Relaxed structures from a DFT study of these cases:
- N on O's site with added H near the interface of amorphous Al2O3 on bixbyite In2O3(001)
- N on O's site near the interface of amorphous Al2O3 on bixbyite In2O3(001)

They can include metastable forms and reference structures, such as a clean host or a free molecule. Learned potentials proposed many of the starting structures, and made any amorphous part.

A periodic cell (Al44HIn48NO137, charge +4, net moment 2 μB), relaxed in r2SCAN:
231
Lattice="10.1571 0 0 0 10.1571 0 0 0 26.5713" pbc="T T T"
O 1.574 1.093 0.002
O 6.489 3.959 0.218
O 1.987 4.562 0.322
O 3.887 9.457 0.275
In 2.677 7.788 0.747
In 0.004 5.038 0.783
In 7.519 7.734 1.043
In 0.166 9.787 0.973
In 5.303 0.549 1.145
In 7.902 2.667 1.068
In 5.215 5.368 1.124
In 2.685 2.754 1.209
O 9.308 1.206 2.058
O 0.978 6.401 2.079
O 6.274 9.092 2.09
O 3.91 6.798 2.184
O 1.685 9.081 2.314
O 8.801 4.13 2.428
O 6.697 6.304 2.445
O 9.005 8.636 2.407
O 3.704 1.272 2.502
O 4.18 4.078 2.49
O 6.553 1.711 2.591
O 1.535 3.459 2.87
In 2.49 5.318 3.016
In 7.812 0.078 3.256
In 0.412 7.759 3.54
In 5.471 7.756 3.532
In 9.93 2.639 3.573
In 5.007 2.551 3.667
In 2.658 0.006 3.816
In 7.785 5.221 3.907
O 1.218 1.436 4.689
O 9.098 6.794 4.731
O 4.001 8.685 4.711
O 8.668 1.263 4.834
O 6.764 9.21 4.827
O 6.292 3.754 4.861
O 1.859 6.159 4.867
O 6.38 6.53 5.123
O 4.076 1.328 5.195
O 1.226 8.955 5.162
O 9.147 3.993 5.26
In 0.021 0.335 6.135
In 2.45 2.234 6.1
In 0.11 5.663 6.114
In 7.687 2.631 6.197
In 2.704 7.706 6.155
In 7.771 7.814 6.158
In 5.224 9.924 6.19
In 5.563 5.161 6.349
H 0.24 3.411 6.395
O 3.906 3.687 6.708
O 1.028 3.717 6.904
O 6.261 1.351 7.214
O 9.169 9.043 7.193
O 4.124 6.366 7.266
O 8.697 6.313 7.505
O 3.642 9.144 7.509
O 1.605 1.1 7.59
O 9.07 1.676 7.591
O 6.762 4.068 7.635
O 1.303 6.733 7.586
O 6.419 8.731 7.602
N 3.835 3.69 7.98
In 7.747 0.113 8.447
In 2.591 5.503 8.672
In 4.927 7.837 8.829
In 9.938 7.757 8.802
In 0.42 2.549 8.853
In 5.709 2.613 8.946
In 2.688 0.089 9.133
In 7.807 5.237 9.157
O 1.659 4.091 9.848
O 4.031 1.727 9.888
O 9.114 3.621 9.891
O 6.458 6.814 9.857
O 1.368 8.681 9.881
O 8.759 9.183 9.946
O 6.861 1.217 10.01
O 3.7 6.47 10.057
O 9.228 6.402 10.321
O 4.121 9.179 10.334
O 1.296 1.314 10.363
O 6.413 4.056 10.356
In 5.197 0.52 11.429
In 2.707 2.662 11.373
In 7.832 2.705 11.384
In 0.143 4.873 11.359
In 5.31 5.613 11.38
In 7.759 7.788 11.355
In 2.726 7.87 11.418
In 0.142 9.964 11.37
O 4.129 4.049 12.144
O 1.261 6.44 12.329
O 6.314 9.126 12.259
O 9.217 1.364 12.395
O 6.857 6.356 12.642
O 6.424 1.826 12.651
O 1.365 3.647 12.704
O 8.78 4.133 12.686
O 4.073 6.881 12.733
O 9.138 8.741 12.677
O 1.712 9.224 12.687
O 3.639 1.319 12.838
In 2.734 5.286 13.408
In 7.704 0.136 13.479
In 4.942 2.768 13.902
In 0.452 7.712 13.887
In 10.013 2.753 13.986
In 5.519 7.76 14.022
In 7.905 5.326 14.235
In 2.555 0.113 14.344
O 3.834 4.286 14.816
O 8.943 7.003 14.925
O 7 8.973 14.903
O 4.167 9.096 15.02
O 1.087 1.478 15.121
O 6.739 3.598 15.092
O 8.703 1.159 15.202
O 5.832 1.271 15.179
O 2.104 6.357 15.218
O 6.106 6.148 15.281
O 9.392 4.202 15.389
O 1.116 8.978 15.447
Al 7.276 2.03 15.806
Al 8.031 8.113 15.979
Al -0.001 0.22 16.138
Al 4.785 0.212 16.09
O 3.358 1.239 16.285
Al 6.054 4.745 16.299
Al 3.116 4.977 16.31
O 1.654 3.945 16.463
Al 1.748 7.359 16.698
Al 1.929 2.16 16.796
Al 0.096 4.816 16.799
O 9.148 9.103 16.947
O 4.646 4.106 17.148
O 0.203 6.549 17.265
O 7.509 4.894 17.393
O 7.059 7.636 17.354
O 5.657 9.997 17.53
O 0.627 1.143 17.568
O 7.345 2.119 17.559
O 3.058 6.269 17.577
O 1.467 8.6 17.99
O 9.817 3.995 18.409
Al 7.492 6.328 18.407
Al 9.873 8.149 18.362
O 2.439 2.84 18.541
Al 8.05 3.504 18.457
Al 5.892 8.442 18.486
Al 4.165 3.248 18.61
Al 6.544 0.887 18.71
O 4.206 8.232 18.954
O 5.969 6.522 19.247
Al 0.744 0.739 19.306
Al 3.812 6.433 19.296
Al 2.603 8.79 19.3
O 5.02 1.85 19.382
O 8.799 6.98 19.441
Al 1.117 3.606 19.507
O 6.852 9.45 19.566
O 9.76 9.535 19.642
O 6.922 3.956 19.717
O 4.211 4.608 19.711
O 2.446 0.312 19.787
O 7.723 1.492 20.021
O 2.202 7.275 20.104
O 0.294 2.202 20.243
Al 5.907 5.302 20.604
Al 8.236 9.892 20.647
O 1.832 4.733 20.684
Al 3.939 1.046 20.763
Al 6.509 2.588 20.909
O 4.377 6.347 21.21
Al 8.498 6.845 21.24
Al 1.532 6.343 21.418
Al 3.635 4.263 21.52
O 3.103 2.459 21.555
O 5.555 1.231 21.722
Al 9.328 2.312 21.662
O 7.247 5.748 21.718
O 5.45 3.945 21.787
O 7.855 8.433 21.777
O 3.735 9.496 21.77
O 9.15 0.57 22.04
O 9.995 6.186 21.968
O 7.795 3.007 22.095
Al 3.983 7.739 22.189
O 0.235 3.398 22.646
O 2.344 7.296 22.738
O 1.48 0.968 22.985
Al 1.936 2.829 22.957
Al 6.896 4.255 23.052
Al 2.928 0.001 23.175
O 2.864 4.47 23.152
Al 6.893 8.349 23.291
Al 0 0.06 23.374
Al 9.938 4.992 23.366
Al 5.699 1.214 23.459
O 5.184 7.773 23.517
O 0.104 8.541 23.894
O 6.856 10.046 23.965
O 4.079 0.936 24.123
O 8.397 4.729 24.122
O 6.154 2.741 24.173
O 6.048 5.373 24.165
O 7.907 7.423 24.374
Al 1.723 7.646 24.423
O 0.856 5.825 24.556
O 2.493 9.296 24.609
O 9.489 1.002 24.79
O 1.748 3.023 24.763
Al 4.841 6.441 24.863
Al 2.433 4.788 25.058
Al 7.455 5.856 25.159
Al 7.899 0.343 25.327
O 3.121 6.791 25.336
Al 9.415 7.792 25.316
Al 0.467 2.169 25.572
Al 5.314 3.254 25.615
Al 3.201 0.457 25.699
O 4.208 4.646 25.687
O 6.032 6.771 26.262
O 0.837 8.043 26.278
O 8.576 9.134 26.271
O 4.213 2 26.449
O 6.947 1.162 26.497
O 9.602 3.192 26.522
O 8.746 6.357 26.451

A periodic cell (Al44HIn48NO137, charge +4, net moment 2 μB), relaxed in r2SCAN:
231
Lattice="10.1571 0 0 0 10.1571 0 0 0 26.5713" pbc="T T T"
O 1.575 1.091 0
O 6.492 3.962 0.212
O 1.989 4.566 0.32
O 3.891 9.459 0.267
In 0.004 5.041 0.771
In 2.673 7.802 0.755
In 7.523 7.736 1.042
In 0.168 9.785 0.988
In 5.303 0.551 1.139
In 7.905 2.67 1.064
In 5.224 5.372 1.125
In 2.682 2.754 1.198
O 9.309 1.21 2.059
O 0.974 6.417 2.064
O 6.279 9.098 2.085
O 3.918 6.81 2.18
O 1.687 9.095 2.334
O 8.811 4.141 2.402
O 6.7 6.316 2.441
O 9.005 8.627 2.422
O 3.695 1.267 2.493
O 4.181 4.082 2.48
O 6.55 1.71 2.589
O 1.539 3.466 2.858
In 2.49 5.327 2.984
In 7.813 0.079 3.253
In 5.459 7.787 3.527
In 9.935 2.652 3.572
In 0.419 7.753 3.56
In 4.983 2.534 3.655
In 2.632 0.057 3.851
In 7.823 5.251 3.887
O 1.217 1.501 4.719
O 3.995 8.724 4.714
O 8.682 1.24 4.827
O 6.27 3.746 4.822
O 1.873 6.168 4.836
O 9.14 6.775 4.784
O 6.749 9.249 4.843
O 6.403 6.557 5.092
O 4.009 1.391 5.224
O 9.122 3.999 5.209
O 1.216 8.997 5.155
In 2.384 2.439 6.114
In 7.729 2.612 6.142
In 0.179 5.521 6.126
In 2.668 7.735 6.14
In 7.783 7.827 6.148
In 0.052 0.372 6.162
In 5.411 5.168 6.153
In 5.193 9.975 6.195
O 4.158 3.503 6.894
O 1.362 3.982 7.137
H 7.709 5.037 7.119
O 6.269 1.444 7.248
O 4.069 6.344 7.17
O 9.169 9.05 7.192
O 6.992 4.37 7.383
O 8.678 6.245 7.505
O 3.63 9.152 7.509
O 1.621 1.158 7.57
O 9.065 1.693 7.597
O 1.268 6.806 7.561
O 6.4 8.758 7.594
N 4.083 3.74 8.138
In 7.77 0.104 8.443
In 2.5 5.393 8.543
In 0.453 2.634 8.79
In 4.882 7.805 8.786
In 9.944 7.757 8.793
In 5.682 2.476 9.043
In 2.653 0.089 9.124
In 7.825 5.277 9.304
O 3.995 1.656 9.949
O 9.104 3.625 9.891
O 6.425 6.815 9.862
O 1.345 8.699 9.883
O 8.746 9.155 9.946
O 1.662 4.095 9.953
O 3.634 6.417 9.952
O 6.877 1.134 10.055
O 1.252 1.328 10.339
O 6.394 4.016 10.268
O 4.1 9.134 10.322
O 9.256 6.428 10.361
In 5.248 5.6 11.332
In 2.664 2.647 11.39
In 7.847 2.665 11.384
In 0.161 4.854 11.385
In 2.691 7.824 11.367
In 7.739 7.795 11.371
In 0.136 9.966 11.364
In 5.138 0.456 11.48
O 4.13 4.021 12.137
O 1.254 6.426 12.346
O 6.287 9.095 12.293
O 9.211 1.35 12.416
O 6.403 1.809 12.631
O 6.834 6.306 12.597
O 8.768 4.112 12.674
O 4.055 6.863 12.693
O 9.12 8.749 12.681
O 1.707 9.2 12.673
O 1.364 3.633 12.763
O 3.615 1.304 12.861
In 2.732 5.274 13.418
In 7.686 0.127 13.497
In 4.936 2.758 13.897
In 0.439 7.711 13.876
In 10.005 2.736 14.007
In 5.498 7.736 14.013
In 7.889 5.311 14.216
In 2.539 0.086 14.344
O 3.845 4.281 14.819
O 8.931 6.987 14.908
O 6.984 8.949 14.906
O 4.158 9.075 15.014
O 1.077 1.451 15.13
O 6.73 3.582 15.088
O 8.692 1.146 15.212
O 5.83 1.25 15.166
O 2.116 6.339 15.226
O 6.103 6.133 15.266
O 9.374 4.193 15.387
O 1.106 8.956 15.448
Al 7.264 2.018 15.809
Al 8.022 8.091 15.975
Al 4.781 0.193 16.082
Al 10.149 0.202 16.145
O 3.355 1.221 16.283
Al 6.045 4.732 16.292
Al 3.108 4.964 16.312
O 1.645 3.926 16.453
Al 1.74 7.341 16.699
Al 1.925 2.142 16.797
Al 0.087 4.801 16.795
O 9.138 9.083 16.944
O 4.641 4.096 17.149
O 0.192 6.534 17.257
O 7.498 4.881 17.39
O 7.049 7.617 17.351
O 5.653 9.984 17.525
O 0.621 1.128 17.572
O 7.33 2.11 17.559
O 3.045 6.249 17.587
O 1.458 8.584 17.989
O 9.809 3.982 18.404
Al 7.485 6.313 18.408
Al 9.864 8.137 18.362
O 2.432 2.832 18.538
Al 8.041 3.493 18.456
Al 5.886 8.428 18.484
Al 4.158 3.24 18.611
Al 6.532 0.876 18.71
O 4.198 8.22 18.948
O 5.964 6.515 19.249
Al 0.736 0.73 19.312
Al 3.801 6.423 19.299
Al 2.596 8.781 19.297
O 5.01 1.838 19.378
O 8.793 6.969 19.439
Al 1.111 3.599 19.505
O 6.843 9.439 19.564
O 9.752 9.525 19.64
O 6.917 3.95 19.716
O 4.207 4.599 19.713
O 2.438 0.303 19.786
O 7.714 1.483 20.017
O 2.197 7.269 20.107
O 0.288 2.196 20.244
Al 5.903 5.296 20.605
Al 8.228 9.887 20.645
O 1.826 4.727 20.68
Al 3.935 1.039 20.763
Al 6.508 2.582 20.91
O 4.371 6.341 21.21
Al 8.495 6.84 21.24
Al 1.53 6.336 21.421
Al 3.632 4.257 21.519
O 3.1 2.453 21.553
O 5.553 1.227 21.721
Al 9.329 2.308 21.667
O 7.244 5.742 21.717
O 5.447 3.94 21.787
O 7.85 8.428 21.776
O 3.733 9.492 21.767
O 9.146 0.565 22.037
O 9.991 6.181 21.969
O 7.794 3.003 22.094
Al 3.98 7.734 22.189
O 0.234 3.394 22.65
O 2.341 7.292 22.74
O 1.477 0.965 22.981
Al 1.935 2.826 22.958
Al 6.894 4.253 23.051
O 2.859 4.468 23.148
Al 2.926 10.156 23.173
Al 6.889 8.35 23.291
Al 10.155 0.055 23.371
Al 9.937 4.989 23.369
Al 5.697 1.213 23.459
O 5.181 7.773 23.515
O 0.103 8.537 23.892
O 6.855 10.047 23.965
O 4.076 0.937 24.118
O 8.394 4.729 24.121
O 6.152 2.742 24.17
O 6.047 5.375 24.162
O 7.905 7.428 24.373
Al 1.723 7.646 24.427
O 0.856 5.821 24.558
O 2.492 9.296 24.607
O 9.489 0.999 24.784
O 1.753 3.019 24.764
Al 4.838 6.44 24.865
Al 2.434 4.789 25.057
Al 7.453 5.859 25.157
Al 7.899 0.344 25.326
O 3.12 6.793 25.339
Al 9.414 7.797 25.317
Al 0.467 2.163 25.568
Al 5.315 3.257 25.613
Al 3.2 0.457 25.695
O 4.208 4.647 25.681
O 6.033 6.773 26.259
O 0.837 8.049 26.278
O 8.577 9.138 26.276
O 4.214 2.001 26.444
O 8.746 6.361 26.445
O 6.947 1.166 26.493
O 9.603 3.191 26.511

A periodic cell (Al44HIn48NO137, charge +3, net moment 1 μB), relaxed in r2SCAN:
231
Lattice="10.1571 0 0 0 10.1571 0 0 0 26.5713" pbc="T T T"
O 6.565 3.986 0.145
O 1.99 4.547 0.221
O 3.88 9.411 0.323
In 0.091 4.966 0.941
In 2.671 7.702 0.859
In 0.216 9.776 1.01
In 7.899 2.657 1.106
In 5.267 5.365 1.123
In 7.577 7.708 1.075
In 5.285 0.532 1.211
In 2.723 2.784 1.155
O 9.325 1.188 2.08
O 1.172 6.374 2.126
O 6.308 9.066 2.102
O 4.2 4.009 2.283
O 3.972 6.744 2.277
O 9.055 8.611 2.431
O 1.714 9.101 2.379
O 3.668 1.297 2.526
O 8.807 4.103 2.469
O 6.746 6.282 2.453
O 6.516 1.7 2.623
O 1.44 3.549 2.68
In 7.827 0.076 3.259
In 2.636 5.198 3.258
In 10.003 2.621 3.594
In 0.474 7.729 3.569
In 5.492 7.722 3.552
In 4.926 2.62 3.717
In 2.66 0.074 3.909
In 7.804 5.21 3.941
O 4.006 8.643 4.737
O 8.74 1.237 4.838
O 1.336 1.619 4.813
O 6.458 3.681 4.772
O 9.081 6.8 4.75
O 6.789 9.183 4.825
O 1.732 6.281 4.871
O 3.659 4.06 5.038
O 4.117 1.248 5.241
O 6.327 6.464 5.161
O 1.244 9.024 5.195
O 9.242 3.989 5.284
In 7.75 2.646 6.131
In 5.254 4.966 6.088
In 7.736 7.782 6.146
In 5.232 9.896 6.146
In 0.102 0.407 6.152
In 2.7 2.521 6.173
In 0.1 5.69 6.157
In 2.684 7.689 6.162
H 0.326 3.462 6.407
O 1.001 3.822 7.037
O 6.322 1.344 7.16
O 9.165 9.073 7.179
O 4.096 6.3 7.255
O 6.673 4.161 7.507
O 8.687 6.353 7.531
O 3.618 9.105 7.515
O 1.587 1.194 7.56
O 9.03 1.709 7.646
O 6.394 8.734 7.602
O 1.319 6.712 7.661
N 3.557 3.299 8.136
In 7.727 0.114 8.405
In 2.669 5.338 8.603
In 0.402 2.61 8.832
In 5.839 2.69 8.753
In 4.877 7.815 8.757
In 9.913 7.764 8.767
In 2.551 0.052 8.992
In 7.733 5.279 9.086
O 3.711 2.38 9.169
O 9.034 3.641 9.869
O 6.403 6.854 9.861
O 1.298 8.719 9.889
O 6.646 1.213 9.986
O 1.563 4.158 9.958
O 3.639 6.526 10.019
O 8.716 9.233 9.951
O 6.356 4.075 10.3
O 9.156 6.435 10.317
O 4.047 9.391 10.275
O 1.36 1.348 10.352
In 7.774 2.735 11.347
In 5.26 5.652 11.331
In 7.745 7.791 11.334
In 0.124 10.001 11.341
In 2.599 2.765 11.385
In 0.074 4.928 11.353
In 2.687 7.909 11.371
In 5.216 0.48 11.495
O 4.096 4.073 12.112
O 1.223 6.485 12.33
O 6.307 9.1 12.285
O 9.189 1.392 12.354
O 6.812 6.359 12.633
O 3.63 1.367 12.729
O 6.423 1.83 12.658
O 8.729 4.14 12.676
O 4.037 6.923 12.702
O 9.122 8.768 12.665
O 1.697 9.262 12.666
O 1.316 3.711 12.763
In 2.702 5.336 13.406
In 7.721 0.129 13.481
In 4.928 2.797 13.881
In 0.427 7.746 13.878
In 9.974 2.773 13.98
In 5.507 7.753 14.013
In 7.873 5.34 14.224
In 2.529 0.131 14.326
O 3.806 4.293 14.788
O 8.918 7.016 14.907
O 6.981 8.983 14.91
O 4.157 9.121 14.966
O 1.062 1.495 15.102
O 6.715 3.606 15.083
O 8.681 1.17 15.188
O 5.799 1.286 15.162
O 2.115 6.37 15.228
O 6.075 6.147 15.287
O 9.357 4.213 15.384
O 1.09 9.009 15.421
Al 7.247 2.035 15.794
Al 8.018 8.119 15.979
Al 4.772 0.208 16.074
Al 10.145 0.224 16.129
O 3.334 1.231 16.249
Al 6.049 4.745 16.312
Al 3.106 4.962 16.305
O 1.631 3.943 16.442
Al 1.742 7.318 16.727
Al 1.915 2.162 16.787
Al 0.07 4.803 16.798
O 9.138 9.107 16.939
O 4.631 4.085 17.131
O 0.181 6.536 17.251
O 7.505 4.882 17.395
O 7.06 7.622 17.352
O 7.321 2.109 17.542
O 5.645 9.977 17.513
O 0.621 1.137 17.557
O 3.038 6.234 17.59
O 1.459 8.583 17.982
O 9.805 3.977 18.4
Al 7.499 6.317 18.412
Al 9.859 8.152 18.363
O 2.43 2.839 18.518
Al 8.038 3.476 18.464
Al 5.883 8.417 18.49
Al 4.159 3.237 18.611
Al 6.526 0.871 18.705
O 4.19 8.21 18.931
O 5.976 6.518 19.241
Al 0.741 0.733 19.303
Al 3.787 6.418 19.318
Al 2.594 8.775 19.305
O 5.002 1.824 19.365
O 8.805 6.981 19.435
Al 1.113 3.601 19.505
O 6.84 9.437 19.563
O 9.75 9.534 19.63
O 6.904 3.943 19.704
O 4.215 4.598 19.706
O 2.44 0.3 19.772
O 7.713 1.485 19.994
O 2.187 7.261 20.099
O 0.289 2.193 20.229
Al 5.912 5.302 20.61
O 1.842 4.732 20.655
Al 8.227 9.884 20.656
Al 3.949 1.02 20.773
Al 6.517 2.582 20.916
O 4.385 6.358 21.193
Al 8.515 6.838 21.246
Al 1.556 6.33 21.443
O 3.108 2.44 21.534
Al 3.642 4.232 21.514
O 5.573 1.218 21.719
Al 9.349 2.303 21.674
O 7.266 5.733 21.697
O 5.456 3.938 21.783
O 7.865 8.421 21.786
O 3.744 9.488 21.758
O 9.155 0.561 22.035
O 10.01 6.175 21.955
O 7.812 3.002 22.075
Al 4.013 7.734 22.213
O 0.253 3.402 22.612
O 2.37 7.302 22.74
Al 1.937 2.807 22.948
O 1.483 0.943 22.954
Al 6.922 4.232 23.07
O 2.854 4.461 23.114
Al 2.933 10.142 23.179
Al 6.934 8.312 23.334
Al 0.001 0.046 23.39
Al 9.958 4.988 23.37
Al 5.722 1.179 23.467
O 5.218 7.756 23.521
O 0.122 8.534 23.916
O 6.889 10.021 23.983
O 4.098 0.909 24.113
O 8.427 4.689 24.122
O 6.178 2.719 24.154
O 6.099 5.374 24.155
O 7.951 7.372 24.401
O 0.886 5.843 24.51
Al 1.755 7.631 24.455
O 2.521 9.278 24.608
O 1.738 3.002 24.727
O 9.494 1.006 24.788
Al 4.869 6.396 24.882
Al 2.447 4.784 25.036
Al 7.495 5.792 25.217
O 3.154 6.768 25.34
Al 7.92 0.327 25.367
Al 9.456 7.752 25.353
Al 0.476 2.166 25.594
Al 5.349 3.221 25.615
O 4.239 4.609 25.623
Al 3.227 0.408 25.723
O 6.064 6.751 26.268
O 0.882 8.025 26.297
O 8.615 9.115 26.289
O 4.249 1.956 26.432
O 6.949 1.148 26.52
O 8.807 6.313 26.494
O 1.595 1.075 26.556
O 9.614 3.171 26.562

A periodic cell (Al44HIn48NO137, charge +3, net moment 1 μB), relaxed in r2SCAN:
231
Lattice="10.1571 0 0 0 10.1571 0 0 0 26.5713" pbc="T T T"
O 6.563 3.981 0.144
O 1.991 4.539 0.218
O 3.879 9.407 0.321
In 0.092 4.959 0.938
In 2.669 7.701 0.866
In 0.214 9.77 1.018
In 7.899 2.652 1.105
In 5.274 5.357 1.134
In 7.578 7.702 1.075
In 5.282 0.531 1.21
In 2.721 2.783 1.157
O 9.323 1.187 2.079
O 1.174 6.372 2.118
O 6.306 9.062 2.092
O 4.198 4.006 2.292
O 3.977 6.742 2.277
O 8.806 4.106 2.449
O 9.051 8.6 2.435
O 1.711 9.093 2.377
O 3.662 1.296 2.52
O 6.752 6.28 2.452
O 6.504 1.696 2.621
O 1.438 3.552 2.676
In 7.82 0.072 3.249
In 2.636 5.2 3.257
In 5.492 7.726 3.549
In 9.995 2.638 3.6
In 0.465 7.706 3.576
In 4.907 2.609 3.73
In 2.64 0.096 3.903
In 7.826 5.217 3.938
O 3.998 8.663 4.719
O 8.72 1.235 4.821
O 1.318 1.635 4.804
O 6.448 3.681 4.752
O 9.116 6.769 4.784
O 6.784 9.181 4.82
O 1.736 6.262 4.873
O 3.653 4.07 5.057
O 6.345 6.47 5.144
O 9.212 3.989 5.249
O 1.225 9.043 5.16
O 4.066 1.272 5.261
In 0.074 0.409 6.109
In 7.748 2.656 6.104
In 5.277 4.97 6.057
In 2.654 7.729 6.126
In 7.757 7.77 6.131
In 5.215 9.909 6.127
In 2.626 2.583 6.189
In 0.136 5.546 6.184
O 6.303 1.348 7.139
O 4.118 6.328 7.193
O 9.144 9.091 7.164
O 1.249 4.004 7.309
O 1.548 1.187 7.524
O 6.694 4.177 7.494
O 8.713 6.344 7.537
O 3.606 9.125 7.508
O 8.968 1.706 7.627
O 1.312 6.819 7.61
O 6.376 8.719 7.583
N 3.652 3.227 8.218
In 7.689 0.104 8.374
In 2.649 5.313 8.362
In 0.354 2.612 8.68
In 5.816 2.71 8.714
In 4.845 7.804 8.726
In 9.916 7.787 8.739
In 2.553 0.099 8.973
In 7.749 5.298 9.073
O 3.649 2.303 9.271
O 6.371 6.852 9.85
O 9.175 3.691 9.893
O 1.282 8.78 9.881
O 8.691 9.246 9.931
O 6.644 1.242 9.96
O 3.576 6.486 9.966
O 1.793 4.5 10.228
O 1.294 1.458 10.306
O 6.409 4.075 10.283
O 9.143 6.468 10.328
O 4.031 9.398 10.267
H 2.434 5.112 10.642
In 7.795 2.725 11.31
In 5.253 5.644 11.304
In 7.714 7.812 11.312
In 2.679 7.934 11.341
In 0.1 10.032 11.305
In 0.002 4.982 11.44
In 5.218 0.494 11.462
In 2.574 2.7 11.467
O 4.072 4.078 12.101
O 6.284 9.111 12.276
O 9.178 1.403 12.352
O 1.214 6.508 12.373
O 6.419 1.84 12.634
O 6.793 6.368 12.625
O 9.093 8.794 12.638
O 1.684 9.302 12.628
O 3.638 1.349 12.75
O 8.678 4.13 12.692
O 4.019 6.92 12.67
O 1.287 3.722 12.789
In 2.7 5.351 13.443
In 7.694 0.136 13.477
In 4.941 2.793 13.879
In 0.385 7.801 13.857
In 9.951 2.771 13.994
In 5.491 7.747 13.999
In 7.845 5.347 14.232
In 2.513 0.129 14.329
O 3.787 4.25 14.791
O 8.909 7.017 14.9
O 6.972 8.97 14.9
O 4.145 9.111 14.954
O 5.801 1.266 15.149
O 1.059 1.521 15.111
O 6.706 3.596 15.092
O 8.67 1.169 15.185
O 6.045 6.129 15.284
O 2.18 6.356 15.28
O 9.338 4.216 15.385
O 1.039 9.062 15.367
Al 7.236 2.025 15.798
Al 8.011 8.118 15.978
Al 4.767 0.192 16.067
Al 10.127 0.232 16.123
O 3.33 1.214 16.248
Al 6.049 4.734 16.325
Al 3.113 4.926 16.32
O 1.619 3.931 16.448
Al 1.91 2.15 16.785
Al 0.053 4.775 16.806
Al 1.762 7.226 16.795
O 9.131 9.103 16.94
O 4.634 4.061 17.136
O 0.171 6.506 17.256
O 7.058 7.602 17.345
O 7.505 4.867 17.402
O 7.312 2.095 17.543
O 5.642 9.959 17.506
O 0.617 1.124 17.558
O 3.031 6.166 17.646
O 1.466 8.552 17.963
O 9.797 3.955 18.407
Al 7.505 6.306 18.416
Al 9.855 8.151 18.358
O 2.429 2.828 18.519
Al 8.033 3.453 18.476
Al 5.88 8.397 18.488
Al 4.159 3.22 18.622
Al 6.517 0.854 18.705
O 4.186 8.186 18.921
O 5.983 6.505 19.246
Al 0.741 0.728 19.306
Al 3.784 6.398 19.346
Al 2.593 8.762 19.299
O 4.995 1.801 19.363
O 8.809 6.977 19.434
Al 1.115 3.593 19.509
O 6.839 9.421 19.557
O 9.754 9.526 19.624
O 6.898 3.926 19.709
O 4.225 4.577 19.72
O 2.439 0.285 19.764
O 7.71 1.473 19.987
O 2.183 7.258 20.108
O 0.292 2.185 20.235
Al 5.917 5.287 20.615
O 1.846 4.727 20.652
Al 8.227 9.874 20.654
Al 3.951 1.004 20.775
Al 6.522 2.569 20.923
O 4.387 6.351 21.195
Al 8.518 6.83 21.248
O 3.11 2.426 21.532
Al 3.649 4.213 21.52
Al 1.557 6.321 21.451
O 5.576 1.206 21.72
Al 9.356 2.292 21.683
O 7.273 5.721 21.694
O 5.462 3.926 21.792
O 7.864 8.412 21.784
O 3.744 9.48 21.757
O 9.157 0.549 22.03
O 10.011 6.165 21.957
O 7.817 2.989 22.078
Al 4.014 7.726 22.219
O 0.257 3.396 22.613
O 2.373 7.293 22.745
O 1.482 0.933 22.948
Al 1.939 2.796 22.951
Al 6.924 4.219 23.077
O 2.856 4.449 23.112
Al 2.931 10.134 23.179
Al 6.934 8.306 23.336
Al 0.002 0.034 23.39
Al 9.959 4.979 23.374
Al 5.722 1.17 23.471
O 5.219 7.75 23.522
O 0.122 8.523 23.912
O 6.891 10.014 23.983
O 4.096 0.903 24.11
O 8.428 4.679 24.124
O 6.179 2.71 24.155
O 6.101 5.369 24.152
O 7.952 7.365 24.399
O 0.891 5.83 24.508
Al 1.756 7.624 24.463
O 2.518 9.273 24.608
O 1.742 2.99 24.727
O 9.494 0.998 24.782
Al 4.869 6.384 24.888
Al 2.449 4.775 25.036
Al 7.495 5.786 25.218
O 3.156 6.763 25.342
Al 7.921 0.322 25.367
Al 9.456 7.748 25.355
Al 0.476 2.157 25.595
Al 5.348 3.214 25.616
O 4.239 4.602 25.617
Al 3.223 0.404 25.725
O 6.066 6.74 26.269
O 0.883 8.017 26.291
O 8.616 9.111 26.289
O 4.246 1.952 26.429
O 6.947 1.145 26.517
O 8.809 6.308 26.49
O 1.593 1.067 26.557
O 9.612 3.165 26.553
